Relaxed crystal structures

Na2CaGeO4 (I-42m), relaxed in r2SCAN:
{"group": "I-42m", "cell": {"a": 4.885, "c": 9.928}, "sites": [["Ge", "2a", 0, 0, 0], ["Ca", "2b", 0, 0, 0.5], ["Na", "4d", 0, 0.5, 0.25], ["O", "8i", 0.2087, 0.2087, 0.1034]]}

Na2ZnGeO4 (I-42m), relaxed in r2SCAN:
{"group": "I-42m", "cell": {"a": 4.457, "c": 10.481}, "sites": [["Ge", "2a", 0, 0, 0], ["Zn", "2b", 0, 0, 0.5], ["Na", "4d", 0, 0.5, 0.25], ["O", "8i", 0.2287, 0.2287, 0.098]]}

Na2CdGeO4 (Pmn21), relaxed in r2SCAN:
{"group": "Pmn2_1", "cell": {"a": 6.683, "b": 6.249, "c": 5.526}, "sites": [["Na", "4b", 0.2447, 0.337, 0], ["Cd", "2a", 0, 0.1432, 0.504], ["Ge", "2a", 0, 0.833, 0.0097], ["O", "4b", 0.216, 0.6926, 0.9123], ["O", "2a", 0, 0.0982, 0.9012], ["O", "2a", 0, 0.8336, 0.3273]]}
